Relaxed structures from a DFT study of Cl on O's site in a stack of amorphous HfO2 between Pt(111) electrodes

They can include metastable forms and reference structures, such as a clean host or a free molecule. Learned potentials proposed many of the starting structures, and made any amorphous part.

A periodic cell (ClHf46O91Pt75), relaxed in r2SCAN:
213
Lattice="10.0476 0 0 0.3865 10.0402 0 -0.5314 -0.224 28.2501" pbc="T T T"
Pt 9.024 7.32 0.023
Pt 7.059 9.317 0.021
Pt 4.573 1.189 0.131
Pt 5.384 3.797 0.107
Pt 3.563 5.85 0.135
Pt 6.257 6.431 0.077
Pt 8.97 1.483 2.217
Pt 7.058 3.519 2.232
Pt 9.777 4.152 2.164
Pt 5.869 8.152 2.231
Pt 3.475 0.08 2.345
Pt 6.263 0.843 2.268
Pt 1.571 2.102 2.308
Pt 7.822 6.156 2.26
Pt 0.481 6.789 2.312
Pt 3.144 7.493 2.327
Pt 8.559 8.85 2.277
Pt 1.201 9.46 2.322
Pt 4.259 2.79 2.384
Pt 2.377 4.783 2.356
Pt 5.075 5.464 2.396
Pt 7.823 0.321 4.534
Pt 5.907 2.358 4.492
Pt 8.609 3.039 4.466
Pt 6.691 5.037 4.507
Pt 5.512 9.707 4.475
Pt 0.44 1.05 4.562
Pt 3.141 1.714 4.585
Pt 1.211 3.761 4.582
Pt 3.91 4.413 4.628
Pt 9.378 5.709 4.565
Pt 4.722 7.068 4.568
Pt 7.429 7.692 4.55
Pt 10.106 8.373 4.594
Pt 2.735 9.059 4.625
Pt 1.985 6.416 4.668
Pt 4.803 1.22 6.691
Pt 7.506 1.912 6.733
Pt 5.584 3.885 6.703
Pt 2.017 0.639 6.84
Pt 2.794 3.316 6.836
Pt 8.27 4.64 6.791
Pt 6.329 6.578 6.795
Pt 4.413 8.633 6.768
Pt 7.113 9.25 6.828
Pt 9.384 -0.052 6.856
Pt 0.097 2.647 6.856
Pt 3.593 5.981 6.879
Pt 9.048 7.322 6.873
Pt 0.877 5.295 7.025
Pt 1.645 8.025 6.959
Pt 4.437 2.753 8.94
Pt 3.695 0.198 8.979
Pt 7.203 3.455 9.046
Pt 5.345 5.409 8.989
Pt 6.389 0.857 9.084
Pt 1.732 2.244 9.144
Pt 7.999 6.243 9.137
Pt 3.382 7.509 9.077
Pt 6.122 8.25 9.106
Pt 9.023 1.522 9.211
Pt 2.495 4.896 9.242
Pt 1.297 9.694 9.241
Pt 9.82 4.238 9.316
Pt 0.622 6.979 9.317
Pt 8.726 8.894 9.401
O 5.38 4.463 11.101
O 6.049 7.922 11.165
O 0.758 0.01 11.322
O 2.97 5.077 11.3
Cl 3.423 8.357 11.308
O 9.31 4.173 11.367
Hf 3.824 3.026 11.5
Hf 4.884 6.344 11.624
Hf 8.837 0.727 11.813
Hf 7.273 3.999 11.839
O 3.614 1.003 12.017
O 9.687 6.706 11.968
Hf 7.895 7.8 12.122
Hf 0.994 4.896 12.226
Hf 1.063 8.132 12.155
O 7.318 9.894 12.187
O 6.901 5.963 12.428
O 7.89 2.28 12.606
O 2.121 3.12 12.604
O 5.409 2.697 12.789
O 9.491 9.048 13.023
Hf 5.25 0.437 13.191
O 0.053 1.62 13.237
O 1.913 6.532 13.198
Hf 2.001 1.148 13.412
O 4.676 6.545 13.589
O 2.01 9.079 13.74
O 0.132 4.419 14.002
O 7.232 4.151 14.062
O 7.601 7.75 14.145
O 4.563 9.199 14.41
O 3.895 1.643 14.479
Hf 8.84 2.761 14.451
Hf 3.189 7.577 14.579
Hf 6.49 6.082 14.665
O 6.365 0.927 14.812
Hf 5.545 2.905 14.924
Hf 9.294 8.841 15.183
O 8.885 0.931 15.416
O 1.754 1.234 15.412
O 0.215 7.123 15.357
O 5.009 4.653 15.588
Hf 0.766 5.334 15.765
O 2.671 5.862 15.803
Hf 3.646 0.289 16.188
O 7.297 2.905 16.217
O 9.788 3.384 16.219
O 5.385 7.052 16.156
O 7.716 6.016 16.312
O 3.093 8.414 16.442
O 7.928 8.906 16.603
O 4.889 1.939 16.723
O 0.49 9.325 16.781
Hf 6.972 0.861 16.885
Hf 0.387 1.393 16.942
Hf 4.178 5.717 17.252
Hf 8.233 4.422 17.423
O 5.686 9.571 17.479
O 0.218 5.283 17.733
Hf 6.732 7.635 17.664
O 2.121 0.498 17.752
O 8.695 1.212 17.971
Hf 1.754 8.434 18.023
O 3.235 4.077 18.147
O 6 4.465 18.112
Hf 4.791 2.832 18.55
O 0.916 2.71 18.621
O 2.518 6.509 18.584
O 5.055 6.906 18.752
O 6.52 1.632 18.879
O 7.785 6.192 18.913
O 4.058 1.141 19.349
O 8.325 3.746 19.256
Hf 1.441 4.637 19.37
O 0.324 7.997 19.533
O 7.374 8.596 19.458
Hf 2.1 1.345 19.691
O 2.781 8.933 19.702
Hf 8.59 1.829 19.939
O 0.232 0.528 19.959
Hf 5.732 0.083 20.07
Hf 6.624 4.753 20.155
Hf 3.717 7.155 20.334
O 4.964 3.604 20.416
Hf 8.729 7.307 20.433
O 2.322 3.07 20.764
O 0.098 5.4 20.845
O 2.629 5.507 21.014
O 7.426 0.713 21.129
O 5.065 8.597 21.212
Hf 1.24 9.066 21.228
O 5.122 5.91 21.335
O 7.352 3.268 21.384
O -0.3 2.546 21.524
O 7.678 5.842 21.56
O 2.31 0.563 21.655
O 5.034 1.098 21.712
Hf 3.794 4.006 22.062
O 0.02 7.708 22.099
O 2.631 7.791 22.102
O 7.762 8.341 22.207
Hf 8.962 4.271 22.358
Hf 6.203 7.176 22.48
Hf 1.347 6.159 22.736
O 0.083 0.107 22.785
Hf 6.638 1.839 22.771
Hf 1.153 1.926 22.786
Hf 3.88 -0.118 22.899
O 0.964 4.094 23.049
O 5.497 3.59 23.261
O 3.003 2.598 23.351
O 3.044 5.266 23.723
O 9.4 5.78 23.678
Hf 9.164 8.868 23.744
O 5.17 8.323 23.82
O 8.072 3.172 23.91
O 7.792 0.616 23.976
O 5.151 0.935 24.105
O 6.305 6.058 24.116
O 2.471 0.044 24.352
O 0.894 7.572 24.585
O 0.696 2.319 24.784
Hf 2.303 3.8 24.952
Hf 6.141 4.301 25.104
O 8.061 7.763 25.142
Hf 8.882 1.742 25.358
O -0.353 -0.133 25.462
Hf 9.37 6.193 25.613
Hf 5.85 7.641 25.587
O 4.254 3.308 25.694
Hf 1.924 8.972 25.65
Hf 5.064 1.345 25.998
O 6.817 2.283 26.005
O 7.966 4.785 26.048
O 0.981 5.004 25.959
O 3.798 8.166 26.163
O 6.261 9.514 26.29
O 5.407 5.816 26.361
Pt -0.401 2.284 28.011
Pt 1.456 0.298 28.147
Pt 7.883 4.454 28.124
Pt 0.492 4.974 28.111
Pt 6.996 1.819 28.213
Pt 2.203 2.921 28.206
Pt 1.063 7.681 28.169
Pt 3.738 8.291 28.22
Pt 9.253 9.72 28.22

A periodic cell (ClHf46O91Pt75), relaxed in r2SCAN:
213
Lattice="10.0476 0 0 0.3865 10.0402 0 -0.5314 -0.224 28.2501" pbc="T T T"
Pt 9.024 7.313 0.02
Pt 7.057 9.317 0.012
Pt 4.569 1.186 0.118
Pt 5.387 3.792 0.107
Pt 3.564 5.842 0.133
Pt 6.26 6.424 0.078
Pt 8.965 1.481 2.219
Pt 7.056 3.518 2.246
Pt 9.775 4.15 2.168
Pt 5.87 8.147 2.223
Pt 3.472 0.073 2.332
Pt 6.256 0.846 2.254
Pt 1.565 2.096 2.301
Pt 7.822 6.149 2.268
Pt 0.476 6.782 2.309
Pt 3.147 7.485 2.319
Pt 8.553 8.847 2.264
Pt 1.198 9.451 2.32
Pt 4.258 2.782 2.38
Pt 2.381 4.778 2.353
Pt 5.08 5.457 2.398
Pt 7.82 0.345 4.508
Pt 5.894 2.364 4.496
Pt 8.608 3.054 4.476
Pt 6.684 5.035 4.535
Pt 7.419 7.693 4.538
Pt 5.499 9.713 4.455
Pt 0.431 1.055 4.553
Pt 3.127 1.709 4.573
Pt 1.211 3.763 4.577
Pt 3.909 4.406 4.626
Pt 9.368 5.704 4.584
Pt 4.716 7.066 4.558
Pt 10.085 8.371 4.583
Pt 2.715 9.055 4.608
Pt 1.977 6.413 4.65
Pt 4.769 1.236 6.684
Pt 7.477 1.932 6.732
Pt 5.552 3.901 6.732
Pt 4.39 8.645 6.734
Pt 9.36 -0.043 6.843
Pt 1.99 0.634 6.824
Pt 0.073 2.659 6.848
Pt 2.774 3.318 6.831
Pt 8.239 4.647 6.834
Pt 6.288 6.589 6.813
Pt 7.102 9.291 6.764
Pt 3.575 5.977 6.868
Pt 8.996 7.321 6.863
Pt 1.601 8.015 6.933
Pt 0.86 5.3 7.024
Pt 3.661 0.207 8.963
Pt 4.389 2.763 8.957
Pt 5.299 5.435 9.039
Pt 3.312 7.517 9.016
Pt 6.32 0.817 9.06
Pt 1.674 2.256 9.107
Pt 7.128 3.439 9.077
Pt 6.009 8.217 9.088
Pt 8.954 1.535 9.19
Pt 2.414 4.918 9.249
Pt 7.913 6.282 9.178
Pt 1.209 9.711 9.202
Pt 9.735 4.252 9.316
Pt 0.525 6.99 9.293
Pt 8.613 8.898 9.363
O 5.355 4.673 11.016
Cl 3.336 8.415 11.181
O 0.739 0.046 11.272
O 2.929 5.138 11.286
O 9.294 4.218 11.367
Hf 3.854 3.138 11.512
Hf 4.872 6.54 11.731
Hf 8.882 0.86 11.814
Hf 7.217 4.1 11.856
O 9.661 6.78 11.933
O 3.72 1.062 12.009
O 7.047 0.014 12.114
Hf 1.036 8.19 12.15
Hf 0.981 4.943 12.216
Hf 7.859 7.962 12.182
O 5.794 8.319 12.157
O 6.869 6.089 12.378
O 7.889 2.384 12.635
O 2.144 3.16 12.594
O 5.415 3.045 12.782
O 9.498 9.127 13.033
Hf 5.237 0.179 13.15
O 0.099 1.694 13.232
O 1.892 6.588 13.155
Hf 2.063 1.198 13.408
O 4.573 6.42 13.669
O 2.034 9.133 13.705
O 0.163 4.478 14.013
O 7.313 4.275 14.063
O 7.7 7.754 14.204
O 3.965 1.569 14.412
Hf 8.873 2.822 14.44
O 4.531 9.103 14.502
Hf 3.108 7.56 14.61
Hf 6.499 6.109 14.677
O 6.36 0.846 14.763
Hf 5.57 2.875 14.863
Hf 9.337 8.88 15.196
O 8.921 0.953 15.389
O 1.808 1.287 15.405
O 0.371 7.209 15.367
O 5.059 4.607 15.619
Hf 0.76 5.365 15.797
O 2.68 5.805 15.811
O 7.314 2.888 16.143
Hf 3.682 0.256 16.195
O 9.802 3.415 16.225
O 5.425 7.029 16.193
O 7.766 6.019 16.317
O 3.086 8.376 16.48
O 7.971 8.911 16.629
O 4.912 1.921 16.694
Hf 6.989 0.858 16.846
O 0.507 9.373 16.807
Hf 0.423 1.417 16.931
Hf 4.202 5.694 17.246
Hf 8.23 4.403 17.421
O 5.702 9.555 17.474
O 2.149 0.502 17.746
Hf 6.766 7.628 17.678
O 0.221 5.299 17.759
O 8.71 1.277 17.937
Hf 1.753 8.442 18.039
O 6.048 4.434 18.105
O 3.262 4.068 18.16
Hf 4.818 2.815 18.525
O 0.945 2.717 18.614
O 2.528 6.503 18.593
O 5.084 6.864 18.77
O 6.54 1.614 18.862
O 7.801 6.189 18.921
O 4.077 1.139 19.344
O 8.35 3.755 19.268
Hf 1.457 4.643 19.372
O 0.331 7.995 19.545
O 7.387 8.59 19.471
Hf 2.119 1.347 19.685
O 2.797 8.931 19.704
O 0.246 0.527 19.94
Hf 8.603 1.829 19.923
Hf 5.748 0.08 20.067
Hf 6.628 4.754 20.152
Hf 3.73 7.145 20.328
O 4.971 3.6 20.397
Hf 8.739 7.302 20.446
O 2.327 3.063 20.776
O 0.113 5.406 20.858
O 2.64 5.501 21.015
O 7.44 0.715 21.122
O 5.077 8.591 21.211
Hf 1.25 9.068 21.228
O 7.355 3.268 21.381
O 5.125 5.897 21.351
O -0.294 2.546 21.516
O 7.683 5.839 21.564
O 2.32 0.561 21.651
O 5.045 1.094 21.708
Hf 3.809 4.002 22.053
O 0.03 7.712 22.106
O 2.638 7.788 22.098
O 7.77 8.339 22.215
Hf 8.968 4.268 22.351
Hf 6.21 7.172 22.482
Hf 1.356 6.155 22.729
O 0.091 0.111 22.783
Hf 6.65 1.837 22.764
Hf 1.164 1.931 22.775
Hf 3.889 -0.123 22.892
O 0.968 4.091 23.052
O 5.508 3.584 23.26
O 3.014 2.598 23.35
O 3.05 5.265 23.719
O 9.405 5.777 23.675
Hf 9.174 8.867 23.746
O 5.176 8.318 23.821
O 8.079 3.17 23.91
O 7.801 0.616 23.975
O 5.161 0.931 24.099
O 6.314 6.056 24.119
O 2.486 0.039 24.351
O 0.899 7.57 24.587
O 0.706 2.316 24.781
Hf 2.31 3.8 24.942
Hf 6.15 4.296 25.101
O 8.069 7.762 25.147
Hf 8.891 1.743 25.352
O -0.344 -0.132 25.462
Hf 9.378 6.188 25.607
Hf 5.857 7.635 25.585
Hf 1.932 8.969 25.645
O 4.262 3.306 25.691
Hf 5.066 1.344 25.988
O 6.823 2.278 26.01
O 7.973 4.779 26.049
O 0.986 4.998 25.959
O 3.803 8.156 26.161
O 6.261 9.511 26.284
O 5.416 5.811 26.364
Pt -0.402 2.281 28.015
Pt 1.454 0.293 28.146
Pt 7.886 4.45 28.126
Pt 0.492 4.971 28.112
Pt 6.994 1.816 28.212
Pt 2.203 2.918 28.212
Pt 1.064 7.676 28.163
Pt 3.737 8.283 28.214
Pt 9.256 9.711 28.225

A periodic cell (ClHf46O91Pt75), relaxed in r2SCAN:
213
Lattice="10.0476 0 0 0.3865 10.0402 0 -0.5314 -0.224 28.2501" pbc="T T T"
Pt 9.075 7.332 0.003
Pt 7.103 9.345 0.013
Pt 4.631 1.225 0.128
Pt 5.451 3.827 0.118
Pt 3.607 5.861 0.118
Pt 6.302 6.463 0.066
Pt 9.008 1.57 2.243
Pt 9.811 4.242 2.158
Pt 5.902 8.254 2.223
Pt 6.302 0.936 2.28
Pt 1.609 2.192 2.308
Pt 7.09 3.607 2.261
Pt 2.415 4.874 2.341
Pt 7.856 6.237 2.258
Pt 0.508 6.886 2.303
Pt 3.196 7.586 2.284
Pt 8.596 8.933 2.268
Pt 1.247 9.552 2.319
Pt 3.517 0.184 2.359
Pt 4.302 2.874 2.396
Pt 5.122 5.564 2.394
Pt 7.843 0.505 4.541
Pt 5.915 2.514 4.54
Pt 8.64 3.2 4.485
Pt 6.707 5.184 4.542
Pt 4.733 7.226 4.55
Pt 7.45 7.857 4.512
Pt 5.525 9.875 4.498
Pt 0.466 1.203 4.579
Pt 3.145 1.852 4.618
Pt 1.242 3.905 4.577
Pt 3.934 4.545 4.612
Pt 9.397 5.857 4.581
Pt 2.002 6.568 4.602
Pt 10.107 8.537 4.583
Pt 2.74 9.217 4.606
Pt 4.769 1.455 6.758
Pt 7.463 2.157 6.774
Pt 5.539 4.14 6.778
Pt 8.243 4.835 6.823
Pt 3.581 6.151 6.825
Pt 6.314 6.819 6.774
Pt 4.383 8.837 6.751
Pt 7.088 9.504 6.798
Pt 9.353 0.141 6.859
Pt 1.988 0.811 6.908
Pt 0.097 2.834 6.864
Pt 2.799 3.473 6.86
Pt 8.985 7.513 6.864
Pt 1.608 8.196 6.874
Pt 0.889 5.486 6.977
Pt 3.662 0.415 9.034
Pt 3.248 7.766 8.987
Pt 6.291 1.063 9.128
Pt 4.411 3.032 9.072
Pt 7.048 3.737 9.131
Pt 5.214 5.76 9.09
Pt 5.964 8.453 9.108
Pt 8.909 1.738 9.151
Pt 1.652 2.439 9.169
Pt 9.736 4.455 9.206
Pt 2.48 5.106 9.223
Pt 7.836 6.471 9.188
Pt 0.492 7.163 9.196
Pt 1.2 9.876 9.232
Pt 8.571 9.1 9.354
O 1.743 2.648 11.163
O 9.458 4.243 11.239
O 0.577 0.002 11.324
O 2.989 4.997 11.333
Cl 3.139 8.161 11.267
Hf 8.632 0.859 11.708
Hf 3.788 2.923 11.789
O 5.348 4.267 11.814
Hf 7.43 4.323 11.766
Hf 4.737 6.255 11.847
O 9.191 6.835 11.78
Hf 0.714 8.006 11.961
O 3.455 0.81 12.137
O 6.813 0.094 12.243
Hf 7.608 8.024 12.196
O 5.564 8.26 12.194
Hf 1.154 4.475 12.272
O 7.712 2.506 12.465
O 6.74 6.122 12.522
O 9.283 9.124 12.922
O 1.595 6.436 13.014
O -0.154 1.77 13.098
Hf 5.033 0.071 13.213
Hf 1.677 1.005 13.161
O 5.012 2.203 13.34
O 2.414 3.2 13.307
O 1.601 9.009 13.68
O 4.353 6.457 13.788
O 9.931 4.42 13.935
O 7.073 4.167 14.11
O 7.622 7.763 14.261
Hf 8.664 2.798 14.399
Hf 2.694 7.48 14.527
O 4.078 9.178 14.505
Hf 6.443 6.08 14.727
O 1.788 1.261 15.139
Hf 5.453 2.891 15.128
Hf 9.341 8.803 15.061
O 5.761 0.549 15.199
O 8.699 0.835 15.259
O 0.449 7.176 15.318
Hf 0.585 5.257 15.714
O 2.495 5.619 15.69
O 5.014 4.694 15.763
O 9.718 3.288 16.143
O 7.206 2.698 16.151
O 5.551 7.116 16.233
O 7.851 5.838 16.291
Hf 3.929 -0.084 16.387
O 4.355 1.996 16.641
O 3.135 7.98 16.577
O 0.587 9.366 16.644
O 8.1 8.762 16.686
Hf 0.59 1.37 16.756
Hf 7.152 0.683 16.903
Hf 3.99 5.968 17.125
Hf 8.291 4.237 17.5
O 2.24 0.327 17.63
O 0.245 5.172 17.712
Hf 6.898 7.458 17.741
O 5.803 9.444 17.677
O 8.86 1.301 17.861
Hf 1.674 8.41 18.041
O 6.297 4.179 18.19
O 3.404 4.283 18.222
O 1.233 2.626 18.384
Hf 4.806 2.845 18.477
O 2.431 6.506 18.639
O 5.095 6.786 18.733
O 6.601 1.509 18.773
O 7.871 6.055 18.95
O 4.147 1.106 19.284
Hf 1.542 4.562 19.32
O 8.617 3.68 19.356
O 0.308 7.977 19.535
O 7.439 8.461 19.515
Hf 2.194 1.251 19.608
O 2.819 8.886 19.66
O 0.307 0.459 19.846
Hf 8.667 1.723 19.904
Hf 5.79 -0.001 20.029
Hf 6.678 4.636 20.191
Hf 3.759 7.079 20.299
O 5.007 3.501 20.386
Hf 8.793 7.196 20.513
O 2.379 2.997 20.666
O 0.195 5.391 20.869
O 2.704 5.419 21
O 7.474 0.624 21.09
O 5.098 8.527 21.178
Hf 1.282 9.019 21.209
O 5.186 5.827 21.295
O 7.408 3.148 21.354
O -0.212 2.441 21.473
O 2.348 0.505 21.607
O 7.728 5.734 21.598
O 5.088 1.021 21.677
Hf 3.84 3.92 22.029
O 0.077 7.663 22.113
O 2.661 7.723 22.051
O 7.808 8.246 22.226
Hf 9.046 4.168 22.313
Hf 6.228 7.107 22.462
O 0.098 0.055 22.742
Hf 1.4 6.082 22.689
Hf 1.206 1.836 22.788
Hf 6.681 1.76 22.762
Hf 3.916 -0.167 22.866
O 1.031 3.998 23.011
O 5.568 3.532 23.244
O 3.062 2.518 23.309
O 3.092 5.197 23.687
O 9.476 5.687 23.653
O 8.201 3.061 23.846
O 5.203 8.279 23.789
Hf 9.208 8.809 23.755
O 7.811 0.539 23.98
O 5.166 0.884 24.089
O 6.314 6.023 24.111
O 2.455 -0.006 24.272
O 0.918 7.537 24.591
O 0.758 2.258 24.789
Hf 2.335 3.745 24.923
Hf 6.131 4.279 25.114
O 8.102 7.698 25.137
Hf 8.917 1.707 25.34
O -0.315 -0.165 25.449
Hf 9.41 6.121 25.582
Hf 5.886 7.622 25.569
Hf 1.955 8.943 25.633
O 4.271 3.265 25.666
O 6.845 2.281 25.945
O 1.037 4.959 25.933
Hf 5.119 1.313 25.983
O 7.975 4.744 26.009
O 3.853 8.198 26.135
O 6.327 9.492 26.271
O 5.415 5.812 26.357
Pt -0.365 2.291 28.006
Pt 1.51 0.319 28.138
Pt 7.922 4.457 28.111
Pt 0.53 4.968 28.094
Pt 7.037 1.825 28.23
Pt 2.256 2.94 28.215
Pt 1.115 7.692 28.156
Pt 3.786 8.309 28.199
Pt 9.305 9.726 28.235

A periodic cell (Hf46O92Pt75), relaxed in r2SCAN:
213
Lattice="10.0476 0 0 0.3865 10.0402 0 -0.5314 -0.224 28.2501" pbc="T T T"
Pt 2.745 3.138 0.044
Pt 9.038 7.285 0.03
Pt 7.504 1.942 0.11
Pt 5.477 3.808 0.087
Pt 3.547 5.827 0.133
Pt 6.254 6.464 0.085
Pt 7.068 9.313 0.053
Pt 9.794 9.926 0.067
Pt 4.619 1.218 0.163
Pt 9.727 4.213 2.148
Pt 7.022 3.571 2.279
Pt 7.787 6.204 2.254
Pt 0.446 6.868 2.342
Pt 3.132 7.573 2.323
Pt 5.835 8.229 2.265
Pt 8.537 8.883 2.32
Pt 3.476 0.171 2.404
Pt 6.238 0.885 2.369
Pt 8.97 1.506 2.377
Pt 1.546 2.168 2.352
Pt 4.244 2.871 2.413
Pt 2.324 4.864 2.35
Pt 5.043 5.546 2.385
Pt 1.202 9.522 2.4
Pt 8.55 3.177 4.517
Pt 6.613 5.167 4.526
Pt 7.374 7.823 4.539
Pt 7.767 0.451 4.624
Pt 3.08 1.834 4.648
Pt 5.828 2.478 4.565
Pt 1.145 3.904 4.593
Pt 3.837 4.541 4.605
Pt 9.303 5.843 4.593
Pt 4.626 7.202 4.587
Pt 5.422 9.816 4.578
Pt 0.412 1.188 4.668
Pt 1.899 6.557 4.664
Pt 10.053 8.52 4.665
Pt 2.666 9.181 4.702
Pt 4.664 1.398 6.804
Pt 7.365 2.107 6.806
Pt 5.433 4.101 6.75
Pt 8.13 4.799 6.815
Pt 6.19 6.793 6.765
Pt 9.276 0.12 6.932
Pt 1.92 0.791 6.944
Pt -0.002 2.822 6.903
Pt 2.694 3.471 6.855
Pt 3.45 6.138 6.87
Pt 8.871 7.492 6.885
Pt 4.241 8.778 6.894
Pt 6.968 9.455 6.851
Pt 0.773 5.48 7.046
Pt 1.5 8.144 7.063
Pt 4.294 3.002 9.041
Pt 5.061 5.71 9.033
Pt 6.926 3.686 9.101
Pt 7.625 6.412 9.132
Pt 3.528 0.387 9.157
Pt 6.169 1.036 9.165
Pt 8.817 1.699 9.22
Pt 1.552 2.421 9.191
Pt 9.602 4.366 9.225
Pt 3.098 7.771 9.242
Pt 5.812 8.435 9.189
Pt 2.362 5.092 9.254
Pt 0.221 7.072 9.302
Pt 8.437 9.118 9.333
Pt 1.147 9.81 9.284
O 1.704 2.633 11.183
O 9.39 4.354 11.267
O 2.925 4.968 11.302
O 9.588 7.052 11.291
O 3.127 7.681 11.305
O 0.743 0.022 11.366
Hf 3.79 2.944 11.73
Hf 7.333 4.193 11.739
Hf 8.79 0.754 11.778
O 5.282 4.352 11.761
Hf 4.693 6.408 11.774
Hf 1.19 8.045 11.914
O 3.503 0.752 12.041
O 5.708 8.248 11.98
Hf 7.81 7.933 12.124
O 6.998 -0.033 12.332
Hf 1.141 4.449 12.273
O 7.839 2.401 12.428
O 6.946 6.084 12.448
O 9.494 8.962 12.93
Hf 5.116 0.027 13.104
O 1.609 6.385 13.122
Hf 1.823 1.008 13.191
O -0.039 1.689 13.204
O 5.068 2.162 13.199
O 2.462 3.158 13.31
O 1.857 9.001 13.648
O 4.466 6.473 13.741
O 7.008 4.048 13.947
O 9.906 4.437 13.879
O 7.747 7.683 14.216
Hf 8.69 2.779 14.369
O 4.281 9.104 14.437
Hf 2.823 7.426 14.541
Hf 6.64 5.971 14.702
Hf 5.47 2.867 15.017
O 5.795 0.612 15.12
Hf 9.363 8.792 15.067
O 8.67 0.799 15.219
O 2.106 1.114 15.213
O 0.556 7.277 15.437
O 5.057 4.664 15.681
Hf 0.507 5.306 15.676
O 2.507 5.639 15.729
O 7.245 2.699 16.034
O -0.11 3.184 15.991
O 8.24 5.43 15.961
Hf 3.878 0.009 16.259
O 5.78 6.94 16.255
O 3.239 8.027 16.544
O 4.461 2.032 16.637
O 8.091 8.78 16.678
O 0.559 9.464 16.718
Hf 7.134 0.706 16.828
Hf 0.695 1.4 16.764
Hf 4.058 5.934 17.076
Hf 8.431 3.968 17.458
O 5.781 9.514 17.575
O 2.298 0.334 17.664
O 0.273 5.054 17.684
O 8.863 1.672 17.779
Hf 6.806 7.643 17.852
Hf 1.719 8.43 18.013
O 6.41 4.169 18.132
O 3.492 4.315 18.195
O 1.312 2.642 18.356
Hf 4.882 2.867 18.468
O 2.446 6.522 18.617
O 5.058 6.885 18.709
O 6.656 1.497 18.764
O 7.844 6.211 18.924
O 4.193 1.159 19.326
Hf 1.617 4.594 19.295
O 8.64 3.781 19.424
O 0.331 8.005 19.512
Hf 2.227 1.283 19.617
O 7.462 8.621 19.57
O 2.811 8.921 19.666
O 0.29 0.483 19.759
Hf 8.699 1.781 19.924
Hf 5.821 0.125 20.139
Hf 6.75 4.701 20.141
Hf 3.762 7.137 20.301
O 5.088 3.573 20.363
Hf 8.791 7.275 20.49
O 2.507 3.067 20.576
O 0.269 5.441 20.854
O 2.755 5.462 21.006
O 7.514 0.734 21.172
O 5.233 5.916 21.244
O 5.093 8.625 21.192
Hf 1.265 9.071 21.187
O -0.048 2.523 21.319
O 7.439 3.216 21.391
O 2.307 0.574 21.607
O 7.77 5.803 21.57
O 5.119 1.144 21.759
Hf 3.873 3.938 22
O 2.646 7.773 22.037
O 0.081 7.702 22.105
Hf 9.122 4.21 22.192
O 7.808 8.304 22.231
Hf 6.226 7.173 22.456
O 0.033 0.118 22.707
Hf 1.432 6.127 22.67
Hf 1.157 1.873 22.841
Hf 3.897 -0.071 22.893
Hf 6.724 1.851 22.892
O 1.076 4.026 23.008
O 3.062 2.525 23.275
O 5.601 3.619 23.264
O 9.48 5.688 23.619
O 8.581 2.865 23.659
O 3.128 5.226 23.677
O 5.185 8.353 23.784
Hf 9.204 8.835 23.757
O 7.758 0.49 24.067
O 6.295 6.115 24.119
O 2.38 -0.012 24.233
O 5.108 0.927 24.161
O 0.925 7.537 24.59
O 0.85 2.268 24.879
Hf 2.328 3.78 24.909
Hf 6.003 4.395 25.15
O 8.116 7.721 25.159
Hf 8.941 1.718 25.33
O -0.284 -0.142 25.445
O 6.838 2.456 25.527
Hf 9.382 6.11 25.533
Hf 5.872 7.711 25.561
Hf 1.944 8.949 25.629
O 4.22 3.305 25.709
Hf 5.238 1.411 26.029
O 7.904 4.788 25.965
O 1.016 4.968 25.954
O 3.848 8.274 26.166
O 6.341 9.545 26.319
O 5.327 5.936 26.372
Pt 9.598 2.252 28.048
Pt 7.835 4.382 28.064
Pt 0.458 4.932 28.092
Pt 1.468 0.297 28.211
Pt 1.074 7.671 28.192
Pt 3.743 8.305 28.231
